Relaxed crystal structures

Ho3Fe6Cu2Sn4 (P63mc), relaxed in PBEsol:
{"group": "P6_3mc", "cell": {"a": 8.924, "c": 7.34}, "sites": [["Ho", "6c", 0.4727, 0.5273, 0.25], ["Fe", "6c", 0.1587, 0.8413, 0.581], ["Fe", "6c", 0.1032, 0.8968, 0.2719], ["Cu", "2a", 0, 0, 0.0224], ["Cu", "2b", "1/3", "2/3", 0.9313], ["Sn", "6c", 0.1716, 0.8284, 0.9499], ["Sn", "2b", "1/3", "2/3", 0.5603]]}

Ho5Fe18CoAs12 (P-62m), relaxed in r2SCAN:
{"group": "P-62m", "cell": {"a": 13.061, "c": 3.721}, "sites": [["Ho", "2c", "1/3", "2/3", 0], ["Ho", "3g", 0.83, 0, 0.5], ["Fe", "6k", 0.4615, 0.335, 0.5], ["Fe", "6j", 0.3789, 0.1709, 0], ["Fe", "3g", 0.2938, 0, 0.5], ["Fe", "3f", 0.4698, 0, 0], ["Co", "1a", 0, 0, 0], ["As", "6k", 0.4981, 0.16, 0.5], ["As", "3f", 0.6623, 0, 0], ["As", "3f", 0.1737, 0, 0]]}
